Relaxed crystal structures

MoCr2MnAl2 (P4mm), relaxed in r2SCAN:
{"group": "P4mm", "cell": {"a": 3.082, "c": 8.823}, "sites": [["Mo", "1a", 0, 0, 0], ["Cr", "1a", 0, 0, 0.3576], ["Cr", "1b", 0.5, 0.5, 0.5039], ["Mn", "1b", 0.5, 0.5, 0.8417], ["Al", "1a", 0, 0, 0.6783], ["Al", "1b", 0.5, 0.5, 0.1769]]}
